Relaxed surfaces of CaInSn (P63/mmc)

Miller indices refer to the conventional cell with roughly a = 4.7 Å, c = 17.8 Å. A slab's termination, or an adsorbate's site, needn't be the most stable one. Unless it was free, the lattice is the bulk crystal's, which may come from another functional.

A (10-14) slab (16 Ca, 16 In and 16 Sn atoms), relaxed in PBEsol:
48
Lattice="4.7079 0 0 0 23.7737 0 0 0 25.7127" pbc="T T F"
Sn 0 9.973 7.714
Sn 2.354 15.829 7.684
In 0 22.25 8.033
In 2.354 4.565 8.083
Ca 2.354 0.64 8.328
Ca 2.354 12.456 8.339
Ca 0 6.758 8.399
Ca 0 18.275 8.454
Sn 2.354 20.61 8.614
Sn 0 2.955 8.678
In 0 14.96 8.985
In 2.354 9.296 9.206
In 0 0.729 10.564
Sn 2.354 6.736 10.669
Sn 0 13.17 11.241
In 2.354 19.252 11.2
Ca 0 21.391 11.244
Ca 2.354 3.442 11.326
Ca 0 9.488 11.383
In 2.354 11.558 11.428
Ca 2.354 15.426 11.352
Sn 0 17.65 11.656
Sn 2.354 0.339 12.201
In 0 6.454 12.31
In 2.354 21.514 13.403
Sn 0 3.856 13.512
Sn 2.354 10.319 14.057
In 0 16.411 14.285
Ca 2.354 18.481 14.33
Ca 0 0.753 14.386
Ca 0 12.543 14.361
Ca 2.354 6.578 14.469
In 0 8.717 14.513
Sn 2.354 14.799 14.472
Sn 0 21.233 15.043
In 2.354 3.466 15.149
In 0 18.673 16.506
In 2.354 13.009 16.728
Sn 2.354 1.24 17.035
Sn 0 7.359 17.099
Ca 2.354 9.694 17.259
Ca 2.354 21.211 17.314
Ca 0 3.556 17.385
Ca 0 15.513 17.374
In 0 23.403 17.63
In 2.354 5.718 17.679
Sn 0 12.14 18.029
Sn 2.354 17.996 17.999

A (0001) slab (8 Ca, 8 In and 8 Sn atoms), relaxed in PBEsol:
24
Lattice="4.7079 0 0 0 8.1543 0 0 0 32.3178" pbc="T T F"
Ca 0 0.06 8.013
Sn 0 2.792 9.21
Sn 2.354 6.734 9.245
In 2.354 1.373 10.241
In 0 5.433 10.248
Ca 2.354 4.052 11.818
Ca 0 0.03 11.858
In 2.354 1.356 13.389
In 0 5.443 13.377
Sn 0 2.729 14.363
Sn 2.354 6.787 14.365
Ca 0 0.007 16.151
Ca 2.354 4.07 16.166
Sn 2.354 1.348 17.955
Sn 0 5.444 17.952
In 0 2.721 18.929
In 2.354 6.788 18.941
Ca 0 0.025 20.5
Ca 2.354 4.047 20.46
In 0 2.704 22.077
In 2.354 6.798 22.07
Sn 2.354 1.285 23.108
Sn 0 5.497 23.073
Ca 2.354 4.017 24.305

A (10-13) slab (16 Ca, 16 In and 16 Sn atoms), relaxed in PBEsol with the first 18 atoms held:
48
Lattice="4.7079 0 0 2.3539 21.1855 0 0 0 28.6884" pbc="T T F"
Ca 4.708 2.354 12.024
In 2.354 5.383 12.501
Ca 4.708 17.655 12.856
In 2.354 15.583 13.056
Sn 2.354 20.507 13.208
Sn 4.708 14.017 13.613
Ca 2.354 11.77 13.688
Sn 4.708 9.522 13.763
Sn 2.354 3.032 14.168
In 2.354 7.956 14.321
Ca 4.708 5.885 14.52
In 2.354 18.157 14.876
Ca 2.354 0 15.353
In 4.708 3.029 15.83
Ca 2.354 15.301 16.185
In 4.708 13.229 16.385
Sn 4.708 18.153 16.537
Sn 2.354 11.663 16.942
Sn 2.354 9.24 8.01
In 4.708 3.042 8.637
Ca 2.354 5.267 8.782
In 4.708 8.003 9.165
Ca 2.354 20.296 9.378
Sn 2.354 1.51 9.461
In 4.708 18.076 9.529
Sn 2.354 11.707 9.893
Sn 2.354 16.503 10.277
Ca 4.708 14.164 10.39
Sn 4.708 5.557 10.868
In 4.708 10.534 11.027
Ca 2.354 8.359 11.316
In 4.708 20.64 11.556
Sn 2.354 7.098 17.038
Ca 4.708 9.387 17.069
Sn 4.708 0.651 17.493
In 4.708 5.536 17.671
Ca 2.354 3.288 18.063
In 4.708 15.818 18.286
Ca 2.354 18.604 18.672
In 4.708 21.162 19.116
In 2.354 10.339 19.45
Ca 4.708 12.885 19.59
Sn 2.354 15.474 19.88
Ca 2.354 7.082 20.259
Sn 4.708 4.759 20.436
Ca 4.708 1.411 20.778
Sn 4.708 9.524 20.755
In 2.354 3.376 21.447

A (11-24) slab (20 Ca, 20 In and 20 Sn atoms), relaxed in PBEsol:
60
Lattice="8.1543 0 0 0 19.6945 0 0 0 25.7116" pbc="T T F"
In 2.703 0.848 7.848
Sn 5.527 0.872 7.82
Sn 2.627 10.719 7.82
In 5.451 10.696 7.848
Ca 4.473 6.507 8.916
Ca 3.681 16.354 8.916
Ca 0.066 1.831 8.984
Ca 8.088 11.678 8.984
In 2.516 3.881 9.501
Sn 6.819 8.456 9.479
In 5.638 13.728 9.501
Sn 1.335 18.303 9.479
Sn 5.425 3.431 9.563
Sn 2.729 13.278 9.563
In 1.457 9.11 10.002
In 6.697 18.957 10.002
Ca 7.964 5.445 10.706
Ca 0.19 15.292 10.706
Ca 3.931 0.642 10.879
Ca 4.224 10.489 10.879
Sn 2.696 6.892 11.411
Sn 5.458 16.739 11.411
In 6.741 1.967 11.765
In 1.413 11.814 11.765
Sn 1.395 2.684 12.019
In 5.46 7.738 11.965
Sn 6.759 12.531 12.019
In 2.695 17.585 11.965
Ca 4.077 4.22 12.856
Ca 8.14 9.144 12.856
Ca 4.077 14.067 12.856
Ca 0.015 18.991 12.856
In 2.695 0.703 13.746
Sn 6.759 5.756 13.692
In 5.46 10.55 13.746
Sn 1.395 15.604 13.692
In 1.413 6.474 13.946
In 6.741 16.321 13.946
Sn 5.458 1.549 14.301
Sn 2.696 11.396 14.301
Ca 4.224 7.798 14.833
Ca 3.931 17.646 14.833
Ca 0.19 2.995 15.006
Ca 7.964 12.843 15.006
In 1.457 9.178 15.709
In 6.697 19.025 15.709
Sn 2.729 5.01 16.149
Sn 5.425 14.857 16.149
In 5.638 4.56 16.21
Sn 6.819 9.832 16.233
In 2.516 14.407 16.21
Sn 1.335 19.679 16.233
Ca 8.088 6.609 16.727
Ca 0.066 16.457 16.727
Ca 3.681 1.934 16.796
Ca 4.473 11.781 16.796
Sn 2.627 7.569 17.892
In 5.451 7.592 17.864
In 2.703 17.439 17.864
Sn 5.527 17.416 17.892
